Relaxed point defects in Ba3Sr6Mg6Cu6P8As4 (C2/m)

Each is one defect in a periodic cell, named by the atoms that it adds and removes. Nearby atoms may have rearranged, and its site needn't be the most stable one. Unless it was free, the lattice is the bulk crystal's, which may come from another functional.

As in place of one Sr atom (As13Ba9Cu18Mg18P24Sr17, charge -1), relaxed in r2SCAN:
99
Lattice="-11.0586 -6.3884 -0.0041 -11.0586 6.3884 -0.0041 -0.0059 0 -16.1993" pbc="T T T"
Mg -13.507 -2.105 -15.276
Mg -6.133 -2.1 -15.267
Mg -17.235 -0.003 -15.254
Mg -9.868 -0.012 -15.264
Mg -2.499 -0.022 -15.278
Mg -13.507 2.085 -15.282
Mg -9.814 -4.315 -15.248
Mg -6.121 2.074 -15.248
Mg -9.801 4.272 -15.247
As -12.315 -4.257 -14.464
P -19.631 -0.016 -14.475
P -12.273 -0.004 -14.515
P -4.891 -0.022 -14.478
As -12.3 4.219 -14.456
As -15.991 -2.158 -14.447
As -8.628 -2.163 -14.442
As -8.609 2.123 -14.416
As -15.992 2.15 -14.448
Sr -7.393 -4.232 -12.358
Sr -18.431 -2.119 -12.411
Sr -11.152 -2.1 -12.436
Sr -3.676 -2.122 -12.395
Ba -7.337 -0.08 -12.355
Ba -14.703 0.009 -12.388
Sr -11.095 2.088 -12.404
Sr -3.699 2.079 -12.419
Ba -11.05 6.38 -12.394
P -9.818 -4.271 -10.356
P -13.572 -2.22 -10.433
Cu -12.264 -4.156 -10.27
Cu -15.995 -2.185 -10.317
Cu -19.605 0.005 -10.274
P -17.227 -0.006 -10.264
P -9.87 0.063 -10.33
P -6.119 2.138 -10.262
Cu -15.95 2.156 -10.259
P -13.454 2.158 -10.263
Cu -8.609 2.165 -10.274
Cu -12.303 4.239 -10.251
P -9.788 4.218 -10.251
P -5.997 -2.182 -10.229
Cu -9.123 -2.122 -10.187
Cu -4.84 -0.013 -10.229
P -2.471 -0.003 -10.237
Cu -12.237 -0.032 -10.048
Sr -14.683 -4.223 -8.153
Ba -11.049 -6.308 -8.113
Sr -7.414 -4.2 -8.143
Sr -18.408 -2.141 -8.131
Sr -3.681 -2.123 -8.091
Ba -7.439 -0.095 -8.131
Ba -14.738 -0.034 -8.133
Sr -11.055 2.156 -8.127
As -11.553 -1.029 -7.871
Cu -13.271 -2.168 -6.069
Cu -9.902 -0.24 -6.114
Cu -9.821 -4.203 -5.954
P -15.995 -2.186 -5.964
P -19.609 -0.006 -5.982
Cu -17.238 0.003 -5.985
P -4.885 -0.005 -5.985
Cu -6.099 2.136 -5.994
Cu -13.512 2.169 -5.953
P -8.64 2.166 -5.988
Cu -9.794 4.222 -5.981
P -12.309 -4.274 -5.858
Cu -6.125 -2.189 -5.91
Cu -2.502 0.027 -5.944
P -12.293 0.066 -5.864
P -15.991 2.163 -5.948
P -12.314 4.215 -5.948
P -8.554 -2.236 -5.809
Sr -14.728 -4.267 -3.833
Sr -11.004 -2.156 -3.781
Sr -18.409 -2.131 -3.834
Sr -3.683 -2.103 -3.805
Ba -14.796 -0.034 -3.81
Ba -7.409 0.01 -3.847
Sr -18.414 2.087 -3.802
Sr -10.994 2.097 -3.799
Ba -11.052 6.372 -3.826
As -9.802 -4.261 -1.757
As -13.493 -2.163 -1.785
As -6.125 -2.154 -1.778
As -13.494 2.14 -1.809
As -6.119 2.14 -1.774
As -9.79 4.213 -1.768
P -17.222 -0.014 -1.736
P -9.844 -0.012 -1.728
P -2.475 -0.02 -1.741
Mg -12.302 -4.317 -0.958
Mg -12.244 -0.01 -0.962
Mg -4.874 -0.01 -0.953
Mg -15.991 2.09 -0.958
Mg -12.29 4.281 -0.961
Mg -15.992 -2.108 -0.946
Mg -8.611 -2.106 -0.946
Mg -19.614 -0.02 -0.933
Mg -8.597 2.068 -0.935

As in place of one Sr atom (As13Ba9Cu18Mg18P24Sr17, charge -3), relaxed in r2SCAN:
99
Lattice="-11.0586 -6.3884 -0.0041 -11.0586 6.3884 -0.0041 -0.0059 0 -16.1993" pbc="T T T"
Mg -9.806 -4.297 -15.251
Mg -13.494 -2.089 -15.25
Mg -6.119 -2.073 -15.283
Mg -17.239 0.013 -15.263
Mg -9.863 0.001 -15.253
Mg -2.478 -0.008 -15.277
Mg -13.493 2.098 -15.281
Mg -6.119 2.1 -15.252
Mg -9.812 4.291 -15.237
As -12.299 -4.242 -14.462
As -8.6 -2.147 -14.455
P -19.632 -0.004 -14.478
P -12.263 0.008 -14.499
P -4.872 0.002 -14.493
As -15.984 2.179 -14.462
As -15.989 -2.138 -14.423
As -8.606 2.149 -14.424
As -12.302 4.23 -14.431
Ba -11.063 -6.363 -12.352
Sr -18.462 -2.101 -12.393
Sr -11.052 -2.118 -12.371
Ba -7.306 -0.02 -12.377
Ba -14.714 0.067 -12.403
Sr -18.422 2.13 -12.398
Sr -11.084 2.064 -12.352
Sr -3.684 2.081 -12.413
Sr -3.67 -2.099 -12.347
P -13.613 -2.162 -10.559
P -9.713 -4.259 -10.429
P -9.785 0.048 -10.424
Cu -8.677 -2.152 -10.274
Cu -16.045 -2.145 -10.312
Cu -19.606 0.023 -10.296
P -17.232 -0.002 -10.275
Cu -8.618 2.162 -10.307
P -6.12 2.182 -10.261
Cu -12.201 -4.121 -10.151
P -6.08 -2.166 -10.22
Cu -4.854 0.028 -10.192
P -2.49 0.031 -10.219
Cu -15.97 2.167 -10.214
P -13.469 2.166 -10.214
Cu -12.275 4.226 -10.199
P -9.808 4.23 -10.233
Cu -12.121 -0.18 -10.114
As -12.288 -2.213 -8.555
Ba -11.066 -6.196 -8.093
Sr -14.684 -4.167 -8.079
Sr -7.431 -4.213 -8.107
Sr -3.67 -2.119 -8.06
Ba -14.688 -0.06 -8.095
Ba -7.457 -0.038 -8.107
Sr -11.068 2.008 -8.103
Sr -7.405 4.265 -8.127
Cu -13.104 -2.137 -6.201
P -16.101 -2.16 -5.973
Cu -9.911 -0.085 -5.953
P -19.637 0.021 -5.971
Cu -17.276 0.009 -5.993
P -4.887 0.019 -5.96
P -16.003 2.173 -5.957
P -8.648 2.174 -5.981
Cu -6.174 2.171 -5.984
P -12.31 4.237 -5.967
Cu -9.841 4.227 -6.003
Cu -9.848 -4.168 -5.901
P -8.605 -2.171 -5.865
Cu -6.144 -2.162 -5.931
Cu -2.498 0.037 -5.918
Cu -13.484 2.161 -5.922
P -12.309 -4.289 -5.668
P -12.238 0.085 -5.739
Sr -14.726 -4.209 -3.865
Ba -14.763 -0.07 -3.885
Sr -18.437 -2.105 -3.85
Sr -11.058 -2.114 -3.818
Sr -3.663 -2.1 -3.836
Ba -7.406 0.027 -3.845
Sr -18.427 2.115 -3.833
Sr -11.03 2.108 -3.811
Ba -11.049 6.36 -3.81
As -9.797 -4.244 -1.755
As -6.116 -2.136 -1.788
As -13.502 2.149 -1.789
As -6.12 2.166 -1.766
As -13.501 -2.146 -1.746
P -17.225 0.004 -1.73
P -9.839 0.007 -1.71
P -2.471 -0.009 -1.729
As -9.798 4.225 -1.744
Mg -12.298 -4.299 -0.966
Mg -8.61 -2.09 -0.956
Mg -12.244 0.003 -0.956
Mg -4.86 0.015 -0.962
Mg -15.984 2.098 -0.976
Mg -12.3 4.287 -0.951
Mg -15.985 -2.079 -0.945
Mg -19.615 -0.004 -0.933
Mg -8.602 2.087 -0.928

As in place of one Sr atom (As13Ba9Cu18Mg18P24Sr17, charge -2, atomic moments summing to 0.5 μB), loosely relaxed in r2SCAN:
99
Lattice="-11.0586 -6.3884 -0.0041 -11.0586 6.3884 -0.0041 -0.0059 0 -16.1993" pbc="T T T"
Mg -9.806 -4.297 -15.254
Mg -13.493 -2.091 -15.25
Mg -6.118 -2.076 -15.282
Mg -17.239 0.01 -15.268
Mg -9.863 0.003 -15.257
Mg -2.481 -0.007 -15.279
Mg -13.493 2.095 -15.284
Mg -6.117 2.102 -15.254
Mg -9.809 4.291 -15.242
P -19.631 -0.002 -14.473
P -12.263 0.007 -14.483
P -4.876 0.002 -14.486
As -15.984 2.172 -14.454
As -12.299 -4.245 -14.446
As -15.986 -2.137 -14.416
As -8.601 -2.146 -14.448
As -8.605 2.147 -14.418
As -12.303 4.231 -14.431
Sr -7.371 -4.255 -12.399
Sr -18.457 -2.1 -12.401
Sr -11.041 -2.121 -12.403
Sr -3.679 -2.096 -12.359
Ba -22.104 0.007 -12.373
Ba -7.308 -0.025 -12.378
Ba -14.709 0.056 -12.399
Sr -11.075 2.092 -12.374
Sr -3.698 2.074 -12.425
P -13.626 -2.176 -10.485
P -9.725 -4.261 -10.395
P -9.8 0.04 -10.402
Cu -8.693 -2.156 -10.264
Cu -16.054 -2.143 -10.288
Cu -19.607 0.024 -10.286
P -17.233 0.002 -10.273
Cu -8.624 2.159 -10.3
P -6.12 2.179 -10.255
Cu -12.212 -4.143 -10.163
P -6.082 -2.165 -10.222
Cu -4.861 0.029 -10.194
P -2.49 0.034 -10.229
Cu -15.978 2.17 -10.221
P -13.47 2.166 -10.218
Cu -12.28 4.229 -10.208
P -9.801 4.228 -10.236
Cu -12.121 -0.154 -10.121
As -12.24 -2.192 -8.567
Ba -11.047 -6.246 -8.08
Sr -14.726 -4.18 -8.056
Sr -7.426 -4.209 -8.096
Sr -3.677 -2.119 -8.056
Ba -14.72 -0.037 -8.073
Ba -7.45 -0.043 -8.092
Sr -11.054 2.056 -8.085
Sr -7.41 4.264 -8.111
Cu -13.062 -2.134 -6.242
P -16.11 -2.16 -5.982
Cu -9.9 -0.079 -5.957
P -19.64 0.02 -5.972
Cu -17.278 0.008 -5.986
P -4.89 0.02 -5.969
P -16.005 2.172 -5.959
P -8.651 2.172 -5.981
Cu -6.172 2.168 -5.978
P -12.315 4.241 -5.969
Cu -9.834 4.227 -5.984
Cu -9.836 -4.169 -5.913
P -8.608 -2.168 -5.867
Cu -6.142 -2.164 -5.93
Cu -2.498 0.037 -5.932
Cu -13.478 2.165 -5.929
P -12.229 0.09 -5.784
P -12.297 -4.29 -5.731
Sr -14.72 -4.206 -3.871
Ba -14.757 -0.069 -3.894
Sr -18.435 -2.109 -3.841
Sr -11.054 -2.112 -3.82
Sr -3.669 -2.104 -3.831
Ba -7.408 0.023 -3.844
Sr -18.425 2.118 -3.829
Sr -11.028 2.106 -3.808
Ba -11.061 6.371 -3.818
As -9.8 -4.245 -1.755
As -6.117 -2.136 -1.783
As -13.502 2.144 -1.791
As -6.118 2.164 -1.766
As -13.5 -2.147 -1.747
P -17.222 0.002 -1.734
P -9.839 0.007 -1.71
P -2.471 -0.008 -1.73
As -9.8 4.228 -1.745
Mg -12.299 -4.299 -0.962
Mg -8.611 -2.091 -0.956
Mg -12.243 0.001 -0.952
Mg -4.86 0.015 -0.961
Mg -15.984 2.095 -0.978
Mg -12.302 4.286 -0.953
Mg -15.984 -2.08 -0.945
Mg -19.612 -0.003 -0.934
Mg -8.601 2.088 -0.929

As in place of one Mg atom (As13Ba9Cu18Mg17P24Sr18, charge +1), relaxed in r2SCAN:
99
Lattice="-11.0586 -6.3884 -0.0041 -11.0586 6.3884 -0.0041 -0.0059 0 -16.1993" pbc="T T T"
Mg -13.509 -2.06 -15.274
Mg -6.089 -2.111 -15.283
Mg -17.215 0.017 -15.284
Mg -9.899 0.015 -15.294
Mg -2.503 -0.03 -15.277
Mg -13.496 2.092 -15.26
Mg -6.128 2.089 -15.255
Mg -9.84 4.287 -15.279
As -9.804 -4.322 -15.237
P -12.263 -0.003 -14.468
P -4.897 -0.002 -14.467
P -19.649 0.053 -14.47
As -12.305 -4.235 -14.42
As -16 -2.154 -14.425
As -8.627 -2.198 -14.43
As -15.988 2.148 -14.427
As -8.617 2.15 -14.426
As -12.302 4.24 -14.428
Sr -11.085 -2.104 -12.355
Sr -3.692 -2.112 -12.393
Ba -14.721 -0.009 -12.373
Ba -7.344 -0.002 -12.359
Sr -18.416 2.1 -12.351
Sr -11.072 2.109 -12.394
Sr -3.729 2.103 -12.345
Sr -7.367 4.245 -12.344
Ba -11.045 6.371 -12.347
Cu -12.302 -4.229 -10.257
P -9.796 -4.225 -10.257
Cu -15.983 -2.171 -10.253
Cu -8.612 -2.174 -10.256
P -6.111 -2.179 -10.25
P -17.236 -0.012 -10.253
P -9.867 -0.01 -10.259
Cu -15.975 2.164 -10.258
Cu -8.623 2.151 -10.256
P -6.115 2.158 -10.252
Cu -12.3 4.212 -10.253
P -9.797 4.206 -10.251
P -13.487 -2.181 -10.245
Cu -19.608 -0.012 -10.248
Cu -12.24 0.002 -10.238
Cu -4.865 -0.019 -10.239
P -2.494 -0.01 -10.248
P -13.485 2.165 -10.248
Sr -7.375 -4.258 -8.09
Sr -11.06 -2.138 -8.09
Ba -14.749 -0.002 -8.099
Ba -7.374 0.001 -8.094
Ba -0.002 0 -8.089
Sr -11.063 2.134 -8.097
Sr -3.691 2.129 -8.089
Sr -7.377 4.249 -8.09
Sr -14.746 4.251 -8.097
P -12.331 -4.213 -5.96
P -16.013 -2.172 -5.957
P -8.637 -2.163 -5.969
P -19.628 -0.002 -5.958
Cu -17.256 -0.008 -5.963
P -12.259 0.008 -5.954
Cu -9.885 0.011 -5.961
Cu -2.521 0.001 -5.957
P -16.008 2.175 -5.962
P -8.64 2.176 -5.952
P -12.33 4.214 -5.96
Cu -9.822 -4.22 -5.93
Cu -13.519 -2.167 -5.949
Cu -6.135 -2.161 -5.947
P -4.886 0.003 -5.948
Cu -13.513 2.165 -5.948
Cu -6.14 2.167 -5.944
Cu -9.824 4.221 -5.947
Sr -18.423 -2.112 -3.813
Sr -11.07 -2.085 -3.842
Sr -3.682 -2.11 -3.807
Ba -14.778 -0.002 -3.828
Ba -7.4 0.004 -3.832
Ba -0.047 -0.015 -3.847
Sr -18.396 2.114 -3.846
Sr -11.055 2.112 -3.81
Sr -3.686 2.111 -3.805
As -9.803 -4.22 -1.948
As -13.5 -2.154 -1.765
As -6.122 -2.147 -1.769
As -13.498 2.153 -1.775
As -6.129 2.152 -1.772
As -9.81 4.252 -1.766
P -17.228 0.002 -1.724
P -9.851 0.004 -1.726
P -2.475 0.007 -1.719
Mg -12.274 -4.295 -0.984
Mg -15.997 -2.098 -0.951
Mg -8.617 -2.099 -1.008
Mg -19.632 0.035 -1
Mg -12.255 0.003 -0.958
Mg -15.982 2.091 -0.961
Mg -8.611 2.099 -0.955
Mg -12.306 4.295 -0.956
Mg -4.878 0.011 -0.949

Ba in place of one P atom (As12Ba10Cu18Mg18P23Sr18, charge +1), loosely relaxed in r2SCAN:
99
Lattice="-11.0586 -6.3884 -0.0041 -11.0586 6.3884 -0.0041 -0.0059 0 -16.1993" pbc="T T T"
Mg -14.887 -0.007 -15.983
Mg -9.871 -4.56 -15.347
Mg -9.866 0.001 -15.26
Mg -2.569 -0.001 -15.264
Mg -9.877 4.563 -15.347
Mg -13.362 -2.273 -15.196
Mg -6.17 -2.087 -15.236
Mg -6.169 2.079 -15.235
Mg -13.373 2.266 -15.196
Ba -17.978 -0.014 -14.728
As -15.857 -2.204 -14.457
P -12.345 -0.002 -14.538
P -4.949 -0.005 -14.464
As -15.87 2.187 -14.451
As -12.267 -4.352 -14.417
As -8.659 -2.3 -14.445
As -8.66 2.303 -14.444
As -12.273 4.344 -14.42
Sr -11.078 -2.17 -12.357
Sr -3.688 -2.071 -12.368
Ba -7.406 -0.001 -12.381
Sr -3.687 2.063 -12.366
Sr -11.082 2.16 -12.356
Ba -22.103 -0.008 -12.307
Ba -14.708 -0.005 -12.3
Sr -7.361 -4.105 -12.15
Sr -7.365 4.099 -12.14
Cu -19.612 0.006 -10.389
P -17.241 -0.006 -10.303
P -9.913 -0.007 -10.255
Cu -12.333 -4.237 -10.215
P -9.83 -4.194 -10.187
Cu -15.957 -2.217 -10.22
P -13.508 -2.193 -10.227
Cu -8.693 -2.117 -10.208
P -6.118 -2.137 -10.194
Cu -12.268 -0.007 -10.232
Cu -4.901 -0.005 -10.206
P -2.528 -0.004 -10.211
Cu -8.698 2.109 -10.205
P -6.118 2.126 -10.193
Cu -15.956 2.208 -10.225
P -13.51 2.182 -10.23
Cu -12.339 4.229 -10.214
P -9.831 4.186 -10.181
Sr -7.431 -4.273 -8.096
Sr -11.119 -2.135 -8.077
Sr -3.726 -2.117 -8.071
Ba -14.794 -0.001 -8.096
Ba -7.423 -0.004 -8.072
Ba -0.015 -0.001 -8.092
Sr -11.12 2.133 -8.079
Sr -3.727 2.113 -8.071
Sr -7.436 4.27 -8.094
P -12.394 -4.203 -5.954
P -8.703 -2.168 -5.958
Cu -17.31 -0.001 -5.96
Cu -9.944 0.001 -5.961
Cu -2.571 0 -5.951
P -16.065 2.176 -5.951
P -8.702 2.172 -5.96
P -12.393 4.207 -5.95
Cu -9.887 -4.215 -5.943
P -16.065 -2.172 -5.949
Cu -13.581 -2.166 -5.945
Cu -6.192 -2.166 -5.945
P -19.674 0.002 -5.947
P -12.319 0.004 -5.935
P -4.939 0.003 -5.923
Cu -13.578 2.165 -5.945
Cu -6.193 2.167 -5.944
Cu -9.89 4.214 -5.943
Sr -7.435 -4.259 -3.858
Ba -0.121 0.002 -3.882
Sr -7.435 4.26 -3.855
Sr -11.129 -2.087 -3.847
Sr -3.756 -2.108 -3.814
Ba -14.853 -0.002 -3.837
Ba -7.476 0.001 -3.85
Sr -11.129 2.086 -3.841
Sr -3.757 2.107 -3.814
As -9.929 -4.193 -1.898
As -9.928 4.199 -1.897
As -6.229 -2.102 -1.786
As -6.23 2.097 -1.782
As -13.614 -2.078 -1.667
P -17.283 -0.007 -1.723
P -9.853 0.003 -1.716
P -2.562 -0.001 -1.738
As -13.619 2.077 -1.666
Mg -19.797 0.004 -1.259
Mg -12.367 -4.319 -0.97
Mg -16.162 -2.216 -0.99
Mg -12.173 -0.001 -0.968
Mg -16.172 2.204 -0.989
Mg -12.37 4.315 -0.97
Mg -8.7 -2.141 -0.941
Mg -4.944 -0.004 -0.929
Mg -8.7 2.145 -0.939

Ba in place of one P atom (As12Ba10Cu18Mg18P23Sr18, charge +3), loosely relaxed in r2SCAN:
99
Lattice="-11.0586 -6.3884 -0.0041 -11.0586 6.3884 -0.0041 -0.0059 0 -16.1993" pbc="T T T"
Mg -14.859 -0.007 -16.021
Mg -9.916 -4.468 -15.357
Mg -9.932 4.47 -15.362
Mg -6.171 -2.09 -15.25
Mg -9.864 0.008 -15.254
Mg -2.584 0.002 -15.268
Mg -6.165 2.084 -15.251
Mg -13.349 -2.262 -15.196
Mg -13.377 2.262 -15.195
Ba -17.986 -0.036 -14.844
As -15.859 -2.176 -14.472
P -12.341 0.004 -14.531
P -4.964 -0.005 -14.453
As -15.889 2.15 -14.467
As -12.287 -4.351 -14.398
As -8.657 -2.286 -14.423
As -8.65 2.306 -14.425
As -12.299 4.346 -14.401
Sr -11.092 -2.153 -12.36
Sr -3.691 -2.077 -12.369
Ba -7.402 0.003 -12.38
Sr -11.103 2.15 -12.367
Sr -3.68 2.069 -12.371
Ba -22.107 -0.006 -12.295
Ba -14.7 -0.006 -12.301
Sr -7.363 -4.038 -12.102
Sr -7.362 4.026 -12.077
Cu -19.618 0 -10.269
P -17.273 -0.007 -10.341
P -9.919 -0.004 -10.253
Cu -12.326 -4.234 -10.225
P -9.818 -4.208 -10.217
Cu -15.943 -2.221 -10.223
P -13.5 -2.189 -10.229
Cu -8.687 -2.103 -10.189
P -6.111 -2.13 -10.204
Cu -12.272 -0.006 -10.219
Cu -4.882 -0.003 -10.216
P -2.505 -0.007 -10.246
Cu -8.735 2.093 -10.187
P -6.094 2.117 -10.201
Cu -15.958 2.202 -10.225
P -13.509 2.177 -10.231
Cu -12.336 4.226 -10.224
P -9.826 4.198 -10.212
Sr -7.417 -4.247 -8.06
Sr -11.121 -2.133 -8.071
Sr -3.719 -2.122 -8.069
Ba -14.8 -0.004 -8.091
Ba -7.415 0.002 -8.067
Ba -0.035 -0.002 -8.068
Sr -11.13 2.131 -8.066
Sr -3.711 2.117 -8.066
Sr -7.419 4.241 -8.06
P -12.389 -4.198 -5.951
P -16.063 -2.172 -5.952
P -8.701 -2.168 -5.967
Cu -17.311 -0.002 -5.956
Cu -9.942 0 -5.966
Cu -2.577 -0.002 -5.952
P -16.062 2.176 -5.954
P -8.703 2.172 -5.966
Cu -9.888 -4.214 -5.942
Cu -13.577 -2.164 -5.944
Cu -6.181 -2.158 -5.946
P -19.675 0.002 -5.938
P -12.319 0.002 -5.939
P -4.934 0.001 -5.935
Cu -13.58 2.165 -5.945
Cu -6.179 2.159 -5.946
P -12.393 4.205 -5.95
Cu -9.889 4.215 -5.942
Sr -7.428 -4.244 -3.868
Ba -7.474 -0.001 -3.858
Ba -0.141 0.002 -3.888
Sr -7.427 4.241 -3.865
Sr -11.124 -2.083 -3.846
Sr -3.758 -2.109 -3.818
Ba -14.847 0 -3.845
Sr -11.128 2.084 -3.845
Sr -3.754 2.106 -3.822
As -9.925 -4.192 -1.865
As -9.929 4.197 -1.866
As -6.23 -2.101 -1.789
As -6.226 2.095 -1.791
As -13.599 -2.073 -1.666
P -17.268 -0.01 -1.68
P -9.844 0.006 -1.712
P -2.57 0.001 -1.738
As -13.613 2.075 -1.665
Mg -19.827 0.002 -1.309
Mg -12.389 -4.323 -0.972
Mg -16.132 -2.239 -1.005
Mg -12.158 0.006 -0.967
Mg -16.153 2.222 -1
Mg -12.398 4.32 -0.974
Mg -8.686 -2.121 -0.941
Mg -4.95 -0.005 -0.937
Mg -8.682 2.131 -0.942

Ba in place of one P atom (As12Ba10Cu18Mg18P23Sr18, charge +5), loosely relaxed in r2SCAN:
99
Lattice="-11.0586 -6.3884 -0.0041 -11.0586 6.3884 -0.0041 -0.0059 0 -16.1993" pbc="T T T"
Mg -14.916 -0.002 -15.97
Mg -10.128 -3.876 -15.431
Mg -10.13 3.867 -15.433
Mg -6.12 -2.082 -15.267
Mg -9.901 -0.001 -15.251
Mg -2.585 -0.001 -15.287
Mg -6.117 2.078 -15.267
Mg -13.426 -2.262 -15.175
Mg -13.435 2.262 -15.174
Ba -18.248 -0.019 -15.033
As -15.991 -2.093 -14.473
P -12.375 0.001 -14.518
As -16.001 2.085 -14.472
As -12.31 -4.36 -14.373
As -8.593 -2.212 -14.39
P -4.936 -0.003 -14.446
As -8.589 2.212 -14.389
As -12.31 4.357 -14.375
Sr -11.099 -2.126 -12.303
Sr -3.703 -2.092 -12.332
Ba -14.734 -0.002 -12.29
Ba -7.361 -0.005 -12.316
Sr -11.098 2.122 -12.303
Sr -3.705 2.087 -12.332
Ba -0.037 -0.004 -12.207
Sr -7.304 -4.036 -12.055
Sr -7.305 4.032 -12.05
Cu -19.607 0 -10.273
P -17.266 -0.007 -10.29
Cu -12.333 -4.218 -10.207
P -9.805 -4.213 -10.23
Cu -15.939 -2.206 -10.192
P -13.5 -2.183 -10.224
Cu -8.718 -2.108 -10.175
P -6.08 -2.13 -10.174
Cu -12.276 -0.002 -10.204
P -9.911 -0.005 -10.236
Cu -4.867 -0.006 -10.192
P -2.491 -0.005 -10.24
Cu -8.708 2.099 -10.174
P -6.082 2.118 -10.176
Cu -15.934 2.201 -10.192
P -13.497 2.173 -10.224
Cu -12.33 4.209 -10.206
P -9.804 4.202 -10.227
Sr -11.118 -2.129 -8.059
Sr -3.698 -2.125 -8.056
Ba -14.785 -0.001 -8.078
Ba -7.413 -0.002 -8.06
Ba -0.015 -0.003 -8.055
Sr -11.115 2.125 -8.06
Sr -3.698 2.123 -8.057
Sr -7.406 -4.245 -8.047
Sr -7.408 4.243 -8.046
P -16.046 -2.174 -5.959
P -8.701 -2.168 -5.959
Cu -6.15 -2.141 -5.962
Cu -17.298 -0.001 -5.953
Cu -9.939 -0.002 -5.961
Cu -2.567 0.001 -5.96
Cu -6.149 2.14 -5.964
P -16.046 2.178 -5.96
P -8.7 2.171 -5.96
P -12.375 -4.197 -5.938
Cu -9.88 -4.216 -5.931
Cu -13.562 -2.162 -5.943
P -19.672 0.003 -5.855
P -12.307 0.002 -5.925
P -4.918 0.002 -5.95
Cu -13.56 2.162 -5.943
P -12.374 4.199 -5.937
Cu -9.882 4.213 -5.931
Sr -7.374 -4.182 -3.934
Ba -14.824 0.001 -3.857
Ba -7.457 0.001 -3.888
Ba -0.177 -0.001 -3.912
Sr -7.373 4.18 -3.934
Sr -11.121 -2.083 -3.848
Sr -3.746 -2.112 -3.846
Sr -11.121 2.08 -3.849
Sr -3.746 2.109 -3.848
As -9.898 -4.194 -1.771
As -6.184 -2.09 -1.813
P -2.573 -0.001 -1.753
As -6.182 2.087 -1.813
As -9.896 4.191 -1.771
As -13.611 -2.077 -1.65
Mg -19.742 -0.001 -1.698
P -17.254 -0.003 -1.74
P -9.86 -0.001 -1.714
As -13.616 2.077 -1.65
Mg -12.445 -4.336 -1.002
Mg -16.145 -2.224 -1.022
Mg -8.591 -2.047 -0.994
Mg -12.187 0.002 -0.953
Mg -8.588 2.043 -0.995
Mg -16.152 2.22 -1.019
Mg -12.445 4.334 -1.003
Mg -4.936 -0.003 -0.947

Ba in place of one P atom (As12Ba10Cu18Mg18P23Sr18, charge -1, atomic moments summing to 0.7 μB), loosely relaxed in r2SCAN:
99
Lattice="-11.0586 -6.3884 -0.0041 -11.0586 6.3884 -0.0041 -0.0059 0 -16.1993" pbc="T T T"
Mg -9.828 -4.3 -15.298
Mg -13.506 -2.101 -15.298
Mg -6.151 -2.091 -15.294
Mg -17.256 -0.002 -15.256
Mg -9.875 0.001 -15.306
Mg -2.503 0.001 -15.294
Mg -13.507 2.103 -15.299
Mg -6.151 2.088 -15.292
Mg -9.826 4.299 -15.298
As -12.307 -4.239 -14.466
As -16 -2.172 -14.489
As -8.644 -2.142 -14.473
P -19.667 -0.001 -14.541
P -12.254 0.002 -14.535
P -4.916 -0.002 -14.513
As -8.643 2.141 -14.471
As -16.001 2.167 -14.49
As -12.306 4.242 -14.468
Ba -14.61 -0.003 -12.585
Sr -7.451 -4.229 -12.502
Sr -3.692 -2.069 -12.521
Sr -3.697 2.066 -12.52
Sr -7.45 4.237 -12.499
Sr -11.088 -2.108 -12.423
Ba -22.085 0.001 -12.401
Ba -7.391 0.002 -12.398
Sr -11.089 2.113 -12.427
Cu -12.359 -4.211 -10.265
P -9.892 -4.195 -10.26
Cu -15.677 -2.656 -10.28
Cu -8.682 -2.168 -10.257
P -6.171 -2.137 -10.254
Cu -12.281 0.006 -10.255
P -9.904 0.001 -10.257
P -2.522 -0.004 -10.267
P -13.479 2.138 -10.251
P -6.172 2.135 -10.256
Cu -8.689 2.17 -10.258
Cu -15.677 2.652 -10.28
Cu -12.357 4.209 -10.265
P -9.9 4.195 -10.26
P -13.477 -2.14 -10.25
Cu -19.808 -0.004 -10.237
Cu -4.881 -0.007 -10.244
Ba -16.729 -0.003 -10.107
Sr -11.072 -2.134 -8.074
Ba -22.098 0.001 -8.103
Ba -7.409 0.001 -8.079
Sr -11.069 2.138 -8.072
Sr -7.456 -4.189 -7.99
Sr -3.668 -2.095 -7.998
Sr -3.669 2.096 -7.998
Sr -7.458 4.189 -7.997
Ba -14.536 0.003 -7.854
Cu -17.258 -0.007 -6.114
P -12.316 -4.227 -5.913
Cu -9.848 -4.228 -5.908
P -16.01 -2.196 -5.911
Cu -13.505 -2.209 -5.887
P -8.653 -2.165 -5.921
Cu -6.117 -2.145 -5.922
P -19.647 0.001 -5.861
Cu -9.87 -0.001 -5.921
P -4.884 0 -5.912
Cu -2.49 -0.002 -5.937
Cu -6.119 2.145 -5.925
P -16.008 2.193 -5.908
Cu -13.497 2.204 -5.886
P -8.652 2.167 -5.919
P -12.316 4.23 -5.916
Cu -9.847 4.228 -5.905
P -12.203 0.003 -5.836
Sr -18.411 -2.085 -3.822
Sr -11.053 -2.118 -3.786
Sr -3.681 -2.107 -3.782
Ba -14.804 -0.004 -3.82
Ba -7.405 -0.001 -3.817
Ba -0.036 -0.001 -3.8
Sr -18.411 2.078 -3.824
Sr -11.051 2.113 -3.785
Sr -3.682 2.101 -3.781
As -9.815 -4.236 -1.79
As -13.504 -2.154 -1.791
As -6.138 -2.155 -1.789
As -6.138 2.148 -1.787
As -13.505 2.152 -1.792
As -9.815 4.234 -1.79
P -17.231 -0.003 -1.735
P -9.859 0 -1.746
P -2.492 0 -1.732
Mg -12.306 -4.296 -0.968
Mg -15.998 -2.095 -0.967
Mg -8.626 -2.094 -0.975
Mg -19.626 -0.001 -0.967
Mg -12.259 -0.001 -0.976
Mg -4.892 -0.003 -0.961
Mg -15.999 2.089 -0.968
Mg -8.626 2.092 -0.973
Mg -12.306 4.295 -0.97
